Relaxed structures from a DFT study of one Ar atom in amorphous SiO2 of ordinary density, built by bond switching

They can include metastable forms, forms that only their symmetry keeps from distorting, and reference structures, such as a clean host or a free molecule. Many lattices were held, and may come from another functional. Learned potentials proposed many of the starting structures, and made any amorphous part.

A cell of the film (72 O and 36 Si atoms), relaxed in r2SCAN+rVV10:
108
Lattice="11.7756 0.2864 0.1297 0.2856 11.2206 -0.2458 0.1298 -0.2514 12.2346" pbc="T T T"
O 3.25 4.2 0.003
Si 11.586 8.248 0.102
O 9.654 4.53 0.339
O 10.299 9.211 0.293
O 1.131 2.713 0.422
O 6.584 5.239 0.607
O 0.367 0.26 0.692
O 5.502 10.922 0.806
Si 8.889 9.704 0.932
O 3.551 1.746 0.966
Si 2.612 3.065 0.966
O 0.858 7.998 1.208
O 8.64 2.321 1.262
O 9.125 11.077 1.733
Si 4.659 0.983 1.874
O 8.323 8.648 2.012
O 5.886 1.978 2.216
Si 6.33 5.252 2.2
O 2.721 6.318 2.167
Si 0.088 0.298 2.308
Si 9.091 1.363 2.461
O 2.527 3.676 2.464
O 4.817 4.885 2.537
Si 1.387 7.159 2.471
O 6.696 6.728 2.724
O 11.587 10.389 2.741
O 10.661 1.631 2.767
O 0.234 6.065 2.83
O 7.19 4.136 2.99
Si 3.287 5.022 2.957
O 9.306 6.404 3.019
O 1.407 0.719 3.127
Si 8.071 7.478 3.082
O 4.001 0.522 3.277
Si 6.761 2.637 3.409
O 8.126 1.793 3.682
O 1.721 8.124 3.719
Si 10.69 6.712 3.8
O 10.657 8.318 4.025
Si 10.945 9.889 4.144
Si 2.645 0.507 4.152
O 3.141 5.168 4.546
O 9.562 10.623 4.524
O 7.93 8.026 4.586
O 2.866 10.293 4.651
O 5.899 2.593 4.781
Si 1.774 9.157 4.962
O 10.807 5.981 5.22
O 2.619 1.653 5.294
O 12.082 10.135 5.27
O 6.871 0.286 5.733
Si 8.629 10.892 5.826
Si 6.162 1.706 6.115
Si 3.168 5.196 6.152
Si 7.967 8.002 6.199
O 2.117 8.38 6.322
O 8.356 9.513 6.634
Si 3.242 2.103 6.723
O 1.755 5.759 6.694
O 4.252 6.274 6.681
O 6.549 7.465 6.716
O 3.387 3.716 6.753
Si 10.554 6.43 6.753
O 9.055 7.002 6.843
O 4.738 1.474 6.854
O 9.179 0.75 6.96
O 7.222 2.502 7.049
Si 1.412 7.249 7.238
O 11.569 7.603 7.254
O 10.756 5.115 7.627
Si 5.548 6.574 7.595
Si 8.462 1.865 7.887
O 2.289 1.611 7.954
O 6.061 5.068 7.983
O 9.378 3.063 8.415
O 1.989 7.462 8.713
Si 10.567 4.072 8.821
O 5.288 7.455 8.935
O 11.889 3.169 8.974
O 7.851 1.036 9.142
Si 1.506 2.191 9.258
Si 5.914 4.425 9.464
O 6.023 2.827 9.688
O 2.443 3.332 9.886
O 4.491 4.923 10.056
O 10.251 4.955 10.141
O 7.109 5.121 10.277
Si 2.144 7.37 10.309
O 1.205 1.061 10.416
Si 7.108 1.804 10.353
Si 5.128 8.04 10.437
O 5.685 9.554 10.6
Si 3.099 4.506 10.75
O 2.148 5.811 10.777
O 3.543 8.036 10.784
O 0.849 8.121 10.93
O 8.233 2.681 11.103
O 6.415 0.719 11.305
O 6.004 7.17 11.504
Si 9.975 5.567 11.619
Si 7.095 5.985 11.627
O 10.728 1.976 11.706
O 8.634 6.497 11.743
Si 6.494 10.456 11.676
Si 0.486 1.267 11.872
O 7.913 9.738 12.015
O 11.193 6.478 12.125
Si 9.397 2.757 12.206

A cell of the film with one added Ar (1 Ar, 72 O and 36 Si atoms), relaxed in r2SCAN+rVV10:
109
Lattice="11.7756 0.2864 0.1297 0.2856 11.2206 -0.2458 0.1298 -0.2514 12.2346" pbc="T T T"
O 3.246 4.198 -0.001
Si 11.586 8.236 0.112
O 9.648 4.521 0.334
O 10.295 9.194 0.296
O 1.123 2.717 0.42
O 6.593 5.25 0.615
O 0.369 0.261 0.692
O 5.499 10.924 0.8
Si 8.886 9.695 0.931
O 3.54 1.742 0.96
Si 2.606 3.065 0.963
O 8.632 2.311 1.247
O 0.849 7.993 1.225
O 9.13 11.07 1.726
Si 4.651 0.982 1.867
O 8.313 8.647 2.015
O 5.875 1.983 2.204
Si 6.332 5.254 2.206
O 2.722 6.322 2.175
Si 0.086 0.304 2.308
Si 9.086 1.357 2.45
O 2.527 3.678 2.461
O 4.818 4.887 2.533
Si 1.387 7.158 2.485
O 6.697 6.724 2.745
O 11.589 10.395 2.744
O 10.654 1.633 2.759
O 0.241 6.059 2.848
O 7.189 4.131 2.989
Si 3.289 5.022 2.958
O 9.31 6.406 3.017
O 1.401 0.73 3.13
Si 8.073 7.477 3.09
O 3.995 0.521 3.271
Si 6.754 2.632 3.399
O 8.116 1.782 3.669
O 1.723 8.127 3.73
Si 10.69 6.712 3.805
O 10.663 8.319 4.023
Si 10.944 9.891 4.145
Si 2.642 0.514 4.151
O 3.146 5.163 4.548
O 9.558 10.621 4.521
O 7.945 8.023 4.596
O 2.86 10.302 4.656
O 5.891 2.583 4.77
Si 1.771 9.165 4.969
O 10.795 5.984 5.227
O 2.623 1.662 5.29
O 12.077 10.139 5.276
O 6.868 0.282 5.734
Si 8.628 10.894 5.824
Si 6.159 1.705 6.108
Si 3.173 5.197 6.154
Si 7.975 8.004 6.209
O 2.115 8.391 6.331
O 8.365 9.517 6.64
Si 3.244 2.105 6.722
O 1.763 5.766 6.697
O 4.26 6.276 6.677
O 6.555 7.47 6.722
O 3.389 3.719 6.759
Si 10.555 6.429 6.762
O 9.178 0.762 6.946
O 4.739 1.475 6.854
O 9.058 7.006 6.865
O 7.221 2.513 7.03
Si 1.416 7.254 7.243
O 11.573 7.601 7.259
O 10.765 5.11 7.628
Si 5.552 6.576 7.596
Si 8.457 1.873 7.873
O 2.291 1.607 7.95
O 6.064 5.071 7.987
O 9.375 3.064 8.41
O 1.988 7.47 8.72
Si 10.57 4.066 8.819
O 5.287 7.456 8.935
O 11.888 3.156 8.972
O 7.831 1.04 9.118
Si 1.509 2.186 9.256
Ar 10.759 10.295 9.27
Si 5.912 4.426 9.467
O 6.016 2.829 9.689
O 2.444 3.331 9.877
O 4.49 4.928 10.058
O 10.257 4.949 10.14
Si 7.104 1.802 10.342
O 7.11 5.117 10.283
Si 2.146 7.366 10.315
O 1.215 1.059 10.419
Si 5.13 8.038 10.438
O 5.683 9.554 10.597
Si 3.097 4.503 10.745
O 2.144 5.805 10.771
O 3.547 8.027 10.792
O 0.857 8.114 10.949
O 8.237 2.673 11.086
O 6.42 0.714 11.298
O 6.013 7.173 11.504
Si 9.98 5.559 11.618
Si 7.103 5.987 11.628
O 10.728 1.969 11.699
O 8.643 6.497 11.738
Si 6.494 10.454 11.672
Si 0.487 1.266 11.87
O 7.911 9.731 12.013
O 11.2 6.463 12.13
Si 9.395 2.749 12.195

A cell of the film with one added Ar (1 Ar, 72 O and 36 Si atoms), relaxed in r2SCAN+rVV10:
109
Lattice="11.7756 0.2864 0.1297 0.2856 11.2206 -0.2458 0.1298 -0.2514 12.2346" pbc="T T T"
O 3.246 4.21 0.006
Si 11.583 8.23 0.113
O 10.292 9.19 0.292
O 1.127 2.721 0.409
O 9.645 4.509 0.36
O 6.567 5.247 0.605
O 0.389 0.26 0.682
O 5.5 10.926 0.791
Si 8.881 9.684 0.928
O 3.544 1.748 0.955
Si 2.606 3.069 0.961
O 8.611 2.277 1.222
O 0.849 7.991 1.224
O 9.123 11.05 1.738
Si 4.653 0.982 1.86
O 8.309 8.629 2.005
O 5.875 1.979 2.21
Si 6.325 5.248 2.199
O 2.72 6.318 2.173
Si 0.093 0.307 2.295
Si 9.081 1.345 2.435
O 2.521 3.674 2.461
O 4.815 4.878 2.547
Si 1.386 7.156 2.485
O 10.652 1.634 2.715
O 6.695 6.715 2.741
O 11.595 10.403 2.742
O 0.241 6.058 2.858
O 7.196 4.128 2.97
Si 3.283 5.018 2.96
O 9.311 6.399 3.027
O 1.399 0.743 3.131
Si 8.072 7.467 3.088
O 3.993 0.508 3.256
Si 6.762 2.633 3.396
O 8.127 1.785 3.66
O 1.725 8.127 3.728
Si 10.689 6.718 3.813
O 10.659 8.328 4.008
Si 2.647 0.515 4.143
Si 10.945 9.899 4.14
O 3.13 5.163 4.549
O 9.56 10.627 4.522
O 7.94 8.021 4.591
O 2.856 10.305 4.65
O 5.909 2.599 4.773
Si 1.771 9.166 4.965
O 10.793 6.008 5.244
O 2.661 1.661 5.282
O 12.076 10.139 5.273
Ar 11.337 2.781 5.564
O 6.875 0.299 5.733
Si 8.628 10.896 5.826
Si 6.177 1.724 6.114
Si 3.157 5.204 6.154
Si 7.961 8.007 6.204
O 2.118 8.396 6.328
O 8.344 9.52 6.633
Si 3.256 2.112 6.721
O 1.747 5.775 6.695
O 4.245 6.28 6.677
O 6.54 7.469 6.71
O 3.375 3.727 6.761
Si 10.547 6.455 6.779
O 4.759 1.504 6.867
O 9.046 7.021 6.872
O 9.187 0.743 6.963
O 7.25 2.522 7.033
Si 1.411 7.265 7.243
O 11.568 7.628 7.268
Si 5.54 6.579 7.592
O 10.753 5.149 7.663
O 2.293 1.606 7.94
Si 8.478 1.871 7.88
O 6.055 5.074 7.982
O 9.405 3.057 8.414
O 1.994 7.475 8.717
Si 10.58 4.078 8.833
O 5.281 7.46 8.931
O 11.916 3.194 8.976
O 7.846 1.044 9.125
Si 1.523 2.191 9.25
Si 5.916 4.432 9.464
O 6.021 2.834 9.683
O 2.481 3.313 9.881
O 4.5 4.936 10.068
O 10.255 4.934 10.168
Si 7.108 1.808 10.34
O 7.116 5.127 10.274
Si 2.143 7.361 10.311
O 1.21 1.061 10.406
Si 5.126 8.041 10.435
O 5.678 9.558 10.591
Si 3.106 4.502 10.746
O 2.14 5.796 10.757
O 3.544 8.021 10.795
O 0.846 8.102 10.941
O 8.239 2.689 11.079
O 6.425 0.718 11.293
O 6.016 7.18 11.498
Si 9.976 5.548 11.643
Si 7.097 5.987 11.626
O 10.729 1.967 11.697
Si 6.495 10.456 11.664
O 8.64 6.485 11.759
Si 0.491 1.267 11.861
O 7.909 9.73 12.008
Si 9.392 2.742 12.194
O 11.197 6.455 12.151

A cell of the film with one added Ar (1 Ar, 72 O and 36 Si atoms), relaxed in r2SCAN+rVV10:
109
Lattice="11.7756 0.2864 0.1297 0.2856 11.2206 -0.2458 0.1298 -0.2514 12.2346" pbc="T T T"
O 3.257 4.209 0.001
Si 11.588 8.222 0.113
O 9.653 4.503 0.343
O 10.296 9.183 0.279
O 1.114 2.749 0.413
O 6.569 5.177 0.558
O 0.381 0.286 0.706
O 5.469 10.927 0.803
Si 8.895 9.684 0.933
O 3.509 1.753 0.975
Si 2.595 3.091 0.967
O 8.601 2.291 1.226
O 0.838 7.985 1.237
O 9.153 11.064 1.71
Si 4.614 0.979 1.876
O 8.358 8.646 2.042
O 5.842 1.973 2.217
Si 6.354 5.212 2.157
O 2.774 6.384 2.205
Si 0.075 0.345 2.316
Si 9.07 1.354 2.435
O 2.522 3.727 2.454
O 4.837 4.899 2.53
Si 1.424 7.201 2.511
O 6.791 6.673 2.647
O 10.63 1.664 2.745
O 11.599 10.433 2.759
O 0.329 6.067 2.924
O 7.2 4.097 2.959
Si 3.311 5.053 2.96
O 9.402 6.375 2.954
O 1.369 0.815 3.145
Si 8.147 7.42 3.057
O 3.95 0.517 3.278
Si 6.741 2.615 3.398
O 8.095 1.752 3.657
O 1.744 8.218 3.724
Si 10.734 6.713 3.808
Ar 5.041 8.716 3.922
O 10.678 8.324 3.976
Si 10.92 9.899 4.132
Si 2.603 0.589 4.17
O 9.517 10.605 4.49
O 3.182 5.165 4.555
O 8.014 7.884 4.591
O 2.757 10.424 4.74
O 5.895 2.595 4.778
Si 1.728 9.221 4.995
O 10.767 6.014 5.246
O 2.635 1.767 5.276
O 12.01 10.136 5.303
O 6.843 0.28 5.734
Si 8.601 10.876 5.804
Si 6.155 1.711 6.115
Si 3.169 5.222 6.158
Si 7.981 7.956 6.201
O 2.09 8.425 6.339
O 8.334 9.486 6.591
Si 3.243 2.147 6.731
O 1.744 5.794 6.659
O 4.235 6.311 6.695
O 6.548 7.444 6.695
O 3.386 3.76 6.804
Si 10.55 6.433 6.791
O 9.165 0.723 6.941
O 4.732 1.502 6.859
O 9.049 6.994 6.933
O 7.231 2.5 7.037
Si 1.406 7.271 7.242
O 11.562 7.61 7.287
O 10.778 5.103 7.636
Si 5.547 6.574 7.594
O 2.285 1.615 7.941
Si 8.466 1.848 7.872
O 6.043 5.057 7.964
O 9.4 3.035 8.395
O 1.998 7.464 8.715
Si 10.573 4.056 8.824
O 5.313 7.456 8.937
O 11.9 3.166 8.994
O 7.842 1.024 9.124
Si 1.519 2.185 9.261
Si 5.917 4.418 9.449
O 6.02 2.82 9.682
O 2.474 3.314 9.881
O 4.505 4.927 10.059
O 10.242 4.934 10.145
O 7.124 5.123 10.24
Si 7.107 1.792 10.34
Si 2.15 7.354 10.309
O 1.22 1.06 10.425
Si 5.138 8.025 10.443
O 5.681 9.544 10.611
Si 3.111 4.499 10.742
O 2.145 5.791 10.757
O 3.554 8.008 10.789
O 0.861 8.099 10.949
O 8.241 2.675 11.07
O 6.427 0.706 11.304
O 6.015 7.152 11.506
Si 9.978 5.542 11.627
Si 7.099 5.957 11.61
O 10.725 1.958 11.699
Si 6.484 10.449 11.687
O 8.636 6.47 11.758
Si 0.49 1.28 11.874
O 7.892 9.716 12.041
O 11.2 6.449 12.134
Si 9.39 2.737 12.189

A cell of the film with one added Ar (1 Ar, 72 O and 36 Si atoms), relaxed in r2SCAN+rVV10:
109
Lattice="11.7756 0.2864 0.1297 0.2856 11.2206 -0.2458 0.1298 -0.2514 12.2346" pbc="T T T"
O 3.217 4.241 -0.032
Si 11.569 8.249 0.074
O 9.632 4.531 0.321
O 10.276 9.204 0.26
O 1.098 2.75 0.381
O 6.558 5.265 0.588
O 0.359 0.287 0.66
O 5.492 10.985 0.742
O 3.517 1.774 0.893
Si 2.582 3.095 0.921
Si 8.866 9.696 0.9
O 8.602 2.302 1.198
O 0.837 8.005 1.183
O 9.11 11.067 1.699
Si 4.626 1.029 1.812
O 8.301 8.641 1.982
O 2.685 6.308 2.134
O 5.846 2.029 2.157
Si 6.32 5.259 2.183
Si 0.066 0.329 2.273
Si 9.058 1.359 2.409
O 2.52 3.677 2.432
Si 1.366 7.166 2.446
Ar 4.545 8.706 2.387
O 4.804 4.911 2.527
O 10.624 1.649 2.717
O 6.709 6.712 2.737
O 11.582 10.415 2.708
O 0.219 6.071 2.811
Si 3.268 5.028 2.932
O 7.183 4.136 2.956
O 9.302 6.407 3.017
O 1.372 0.773 3.099
Si 8.071 7.483 3.074
O 3.966 0.577 3.218
Si 6.732 2.643 3.363
O 8.086 1.78 3.627
O 1.698 8.135 3.693
Si 10.685 6.73 3.787
O 10.645 8.339 3.984
Si 2.62 0.553 4.108
Si 10.933 9.91 4.107
O 3.11 5.178 4.521
O 9.547 10.641 4.482
O 7.93 8.051 4.571
O 2.838 10.333 4.599
O 5.869 2.591 4.733
Si 1.761 9.186 4.921
O 10.816 6.017 5.214
O 12.065 10.154 5.239
O 2.611 1.689 5.259
O 6.856 0.298 5.707
Si 8.623 10.919 5.788
Si 6.145 1.721 6.075
Si 3.163 5.222 6.126
Si 7.972 8.033 6.185
O 2.123 8.419 6.282
O 4.264 6.297 6.628
O 8.366 9.545 6.612
Si 3.231 2.129 6.692
O 3.38 3.743 6.733
O 1.763 5.801 6.686
Si 10.563 6.472 6.745
O 6.554 7.503 6.709
O 4.725 1.495 6.824
O 9.06 7.036 6.832
O 9.178 0.793 6.897
O 7.209 2.535 6.988
Si 1.421 7.297 7.211
O 11.577 7.651 7.233
O 10.778 5.165 7.627
Si 5.542 6.601 7.565
Si 8.457 1.906 7.822
O 2.275 1.631 7.918
O 6.058 5.097 7.955
O 9.365 3.111 8.345
O 1.998 7.53 8.683
Si 10.56 4.097 8.792
O 11.87 3.176 8.943
O 5.258 7.472 8.907
O 7.853 1.07 9.074
Si 1.493 2.206 9.224
Si 5.902 4.446 9.431
O 6.016 2.846 9.638
O 2.427 3.349 9.85
O 4.477 4.938 10.021
O 10.231 4.954 10.124
Si 7.109 1.826 10.291
O 7.091 5.137 10.257
Si 2.133 7.401 10.278
O 1.197 1.078 10.385
Si 5.112 8.059 10.41
O 5.67 9.574 10.56
Si 3.079 4.53 10.707
O 2.128 5.834 10.713
O 3.531 8.054 10.776
O 0.83 8.133 10.904
O 8.229 2.706 11.045
O 6.432 0.728 11.236
O 5.996 7.193 11.475
Si 9.959 5.568 11.601
Si 7.08 6.002 11.605
Si 6.488 10.479 11.626
O 10.71 1.984 11.664
O 8.623 6.504 11.723
Si 0.471 1.289 11.835
O 7.889 9.737 11.985
O 11.183 6.475 12.101
Si 9.378 2.762 12.163

A cell of the film with one added Ar (1 Ar, 72 O and 36 Si atoms), relaxed in r2SCAN+rVV10:
109
Lattice="11.7756 0.2864 0.1297 0.2856 11.2206 -0.2458 0.1298 -0.2514 12.2346" pbc="T T T"
O 3.234 4.218 0.039
Si 11.578 8.259 0.112
O 9.661 4.534 0.343
O 10.293 9.223 0.31
O 1.122 2.721 0.455
O 6.589 5.213 0.634
O 0.37 0.265 0.724
O 5.491 10.933 0.844
O 3.542 1.763 1.007
Si 2.6 3.08 1.003
Si 8.889 9.719 0.96
O 0.853 8.009 1.214
O 8.639 2.351 1.299
O 9.125 11.1 1.747
Si 4.651 0.995 1.911
O 8.331 8.67 2.051
O 5.879 1.99 2.249
Si 6.327 5.255 2.225
O 2.717 6.339 2.19
Si 0.081 0.302 2.338
Si 9.089 1.38 2.489
O 2.516 3.699 2.499
Si 1.381 7.181 2.483
O 4.811 4.901 2.56
O 6.697 6.739 2.724
O 10.66 1.642 2.796
O 11.565 10.395 2.763
O 0.231 6.089 2.851
O 7.182 4.149 3.032
Si 3.283 5.045 2.984
O 9.304 6.416 3.04
Si 8.068 7.487 3.103
O 1.399 0.713 3.164
O 3.994 0.529 3.313
Si 6.758 2.646 3.441
O 8.122 1.799 3.712
O 1.71 8.163 3.718
Si 10.686 6.724 3.824
O 10.646 8.327 4.067
Si 2.639 0.512 4.188
Si 10.927 9.9 4.171
O 3.145 5.206 4.574
O 7.909 8.019 4.611
O 9.541 10.628 4.551
O 2.86 10.303 4.699
O 5.898 2.602 4.813
Si 1.756 9.171 4.98
O 10.803 5.984 5.239
O 2.615 1.664 5.322
O 12.069 10.159 5.29
O 6.855 0.29 5.774
Si 8.612 10.889 5.858
Si 6.159 1.72 6.149
Si 3.158 5.216 6.181
Si 7.95 7.994 6.223
O 2.076 8.362 6.323
Si 3.234 2.125 6.748
O 1.735 5.754 6.72
O 4.232 6.292 6.735
O 6.534 7.462 6.749
O 8.341 9.505 6.659
O 3.381 3.736 6.771
Si 10.536 6.417 6.774
O 4.735 1.512 6.889
O 9.036 6.989 6.861
O 9.17 0.737 6.997
O 7.228 2.508 7.078
Si 1.387 7.243 7.261
O 11.543 7.587 7.299
O 10.733 5.088 7.627
Si 5.543 6.566 7.636
Si 8.456 1.855 7.922
Ar 4.14 10.092 7.913
O 2.272 1.639 7.974
O 6.048 5.053 8.007
O 9.378 3.042 8.461
O 1.984 7.471 8.727
Si 10.554 4.073 8.845
O 11.884 3.188 9.023
O 5.319 7.422 8.996
O 7.83 1.027 9.17
Si 1.501 2.203 9.291
Si 5.905 4.422 9.495
O 6.013 2.825 9.722
O 2.447 3.332 9.921
O 4.487 4.926 10.094
O 10.229 4.982 10.145
O 7.102 5.123 10.304
Si 2.135 7.374 10.323
O 1.204 1.068 10.446
Si 7.096 1.798 10.384
Si 5.126 8.024 10.486
O 5.682 9.537 10.654
Si 3.091 4.514 10.781
O 2.135 5.815 10.79
O 3.537 8.031 10.805
O 0.84 8.131 10.939
O 8.228 2.67 11.13
O 6.399 0.716 11.335
Si 9.966 5.578 11.632
O 5.986 7.153 11.567
O 10.722 1.968 11.738
Si 7.087 5.975 11.661
Si 6.484 10.456 11.716
O 8.622 6.5 11.775
Si 0.484 1.271 11.903
O 7.906 9.744 12.05
O 11.184 6.49 12.135
Si 9.394 2.76 12.229

A cell of the film with one added Ar (1 Ar, 72 O and 36 Si atoms), relaxed in r2SCAN+rVV10:
109
Lattice="11.4902 0.0023 0.0494 0.0017 11.7105 0.0344 0.0495 0.0341 11.5699" pbc="T T T"
O 4.951 4.173 0.239
O 2.564 5.828 0.206
Si 6.045 7.625 0.231
O 0.747 7.672 0.246
Si 1.244 2.073 0.352
Si 4.314 2.679 0.387
O 2.727 2.688 0.631
O 1.283 0.517 0.825
O 5.081 6.687 1.123
O 0.186 2.996 1.172
Si 8.127 4.205 1.151
Si 1.549 6.609 1.207
O 7.074 8.401 1.167
Si 6.785 1.524 1.454
Si 5.325 5.146 1.493
O 5.22 2.009 1.591
O 7.91 2.672 1.575
O 9.607 4.687 1.56
O 6.914 5.032 1.856
O 0.582 5.515 1.914
Si 11.076 4.244 2.084
O 9.269 9.26 2.061
O 2.402 7.456 2.315
Si 1.234 11.523 2.309
Si 7.815 8.72 2.538
O 2.156 10.181 2.467
O 11.181 11.063 2.596
O 7.128 0.542 2.662
O 4.341 4.697 2.667
O 0.179 8.48 2.81
Si 10.544 9.616 2.962
Si 1.755 8.72 3.1
O 1.707 0.964 3.296
O 7.062 9.824 3.434
O 7.882 7.422 3.499
O 10.873 3.803 3.637
Si 7.153 11.324 4.008
O 3.39 2.8 4.233
Si 4.183 4.2 4.183
O 10.092 9.618 4.503
Si 2.439 1.559 4.599
O 8.348 3.762 4.561
O 1.985 8.749 4.694
O 5.671 4.024 4.783
Si 9.921 3.61 4.939
O 3.308 5.351 4.888
O 5.84 11.584 4.9
O 8.49 11.58 4.908
O 9.822 6.882 5.091
Si 8.219 7.159 5.054
O 3.289 0.374 5.269
Si 7.104 4.319 5.455
Si 9.812 10.826 5.519
O 1.296 2.049 5.632
O 10.125 2.185 5.637
O 7.347 5.912 5.607
O 0.881 6.233 5.667
O 4.177 9.618 5.678
O 11.182 11.658 5.722
Si 4.541 11.201 5.764
O 7.834 8.402 6.018
O 10.361 4.614 6.132
Si 2.407 5.892 6.103
Si 10.818 6.158 6.139
Si 2.819 8.821 6.084
Si 11.404 1.445 6.266
O 3.074 7.297 6.591
O 7.117 3.581 6.896
O 9.563 10.166 6.965
O 2.394 4.72 7.211
Si 8.27 9.272 7.314
O 2.044 9.606 7.287
O 4.809 11.491 7.335
O 10.582 6.813 7.596
O 7.147 10.362 7.645
O 4.626 3.352 7.699
O 11.443 1.526 7.886
Si 6.17 3.374 8.188
Si 3.13 3.68 8.212
O 2.406 2.252 8.31
Si 5.705 10.556 8.302
O 5.11 9.053 8.478
O 8.605 8.327 8.567
Si 9.53 7.022 8.807
Si 1.177 1.391 8.906
O 8.573 5.743 8.94
Si 1.75 9.943 8.858
O 6.636 2.02 8.966
O 1.538 11.527 9.045
O 6.264 4.64 9.185
O 0.504 9.075 9.438
O 3.087 4.439 9.646
O 1.387 6.545 9.56
O 3.947 6.952 9.682
O 5.787 11.319 9.713
Si 4.278 8.536 9.764
O 2.968 9.469 9.823
Si 7.417 5.391 10.011
Si 6.038 1.115 10.18
Si 2.776 5.934 10.161
O 10.359 7.194 10.178
Si 0.406 7.663 10.242
O 0.849 2.035 10.36
O 4.644 1.844 10.615
Ar 9.737 11.165 10.599
O 6.873 6.745 10.709
O 8.031 4.396 11.12
O 5.172 8.766 11.085
O 6.968 0.981 11.505

A cell of the film with one added Ar (1 Ar, 72 O and 36 Si atoms), relaxed in r2SCAN+rVV10:
109
Lattice="11.4902 0.0023 0.0494 0.0017 11.7105 0.0344 0.0495 0.0341 11.5699" pbc="T T T"
O 4.951 4.192 0.237
O 2.562 5.822 0.194
O 0.718 7.642 0.249
Si 6.009 7.643 0.267
Si 1.271 2.036 0.36
Si 4.321 2.695 0.384
O 2.736 2.687 0.643
O 1.324 0.487 0.846
Si 8.139 4.221 1.119
O 0.19 2.959 1.157
Si 1.54 6.585 1.2
O 5.072 6.695 1.175
O 7.049 8.43 1.18
Si 6.793 1.536 1.439
O 7.921 2.683 1.521
O 9.625 4.675 1.536
Si 5.334 5.147 1.504
O 5.232 2.025 1.581
O 6.928 5.036 1.844
O 0.597 5.476 1.913
Si 11.083 4.209 2.073
O 9.269 9.25 2.058
O 2.39 7.436 2.306
Si 1.247 11.502 2.328
Si 7.806 8.74 2.545
O 2.163 10.158 2.49
O 11.189 11.048 2.595
O 7.124 0.577 2.668
O 4.36 4.67 2.675
O 0.173 8.466 2.829
Si 10.541 9.606 2.964
Si 1.753 8.694 3.105
O 1.705 0.952 3.309
O 7.069 9.856 3.437
O 7.856 7.446 3.511
O 10.862 3.768 3.625
Si 7.148 11.355 4.01
O 3.42 2.768 4.239
Si 4.188 4.184 4.19
O 10.067 9.631 4.499
Si 2.446 1.547 4.607
O 8.345 3.753 4.573
O 2.002 8.707 4.694
O 5.671 4.04 4.809
Si 9.922 3.609 4.943
O 3.275 5.32 4.871
O 5.834 11.593 4.912
O 8.492 11.623 4.894
O 9.829 6.897 5.057
Si 8.225 7.176 5.058
O 3.274 0.347 5.276
Si 7.111 4.33 5.469
Si 9.81 10.86 5.496
O 1.307 2.061 5.634
O 7.363 5.922 5.611
O 10.135 2.203 5.679
O 0.88 6.255 5.691
O 4.186 9.6 5.68
O 11.194 11.674 5.672
Si 4.536 11.188 5.769
O 7.862 8.408 6.045
O 10.362 4.639 6.113
Si 2.405 5.877 6.101
Si 10.808 6.184 6.128
Si 2.835 8.787 6.08
Si 11.421 1.441 6.265
O 3.111 7.265 6.584
O 7.126 3.603 6.917
O 9.556 10.232 6.954
O 2.385 4.703 7.207
Si 8.278 9.324 7.316
O 2.033 9.549 7.278
O 4.779 11.475 7.345
O 10.53 6.855 7.571
O 7.127 10.392 7.62
O 4.627 3.352 7.694
O 11.475 1.463 7.885
Si 6.167 3.381 8.197
Si 3.128 3.668 8.207
O 2.42 2.233 8.299
Si 5.695 10.555 8.307
O 5.13 9.043 8.502
O 8.635 8.432 8.601
Si 9.498 7.081 8.797
Si 1.745 9.899 8.845
Si 1.217 1.342 8.899
O 8.464 5.858 8.893
O 6.639 2.023 8.966
O 1.589 11.486 9.019
O 6.235 4.64 9.204
Ar 10.847 4.142 9.377
O 0.477 9.075 9.446
O 1.404 6.57 9.547
O 3.07 4.427 9.641
O 3.974 6.922 9.679
O 5.775 11.323 9.714
Si 4.28 8.511 9.771
O 2.95 9.409 9.812
Si 7.373 5.439 10.003
Si 6.037 1.117 10.177
Si 2.779 5.928 10.151
O 10.348 7.177 10.163
Si 0.392 7.654 10.24
O 0.907 1.942 10.37
O 4.65 1.859 10.611
O 6.818 6.769 10.731
O 8.049 4.458 11.091
O 5.121 8.769 11.12
O 6.97 0.967 11.499
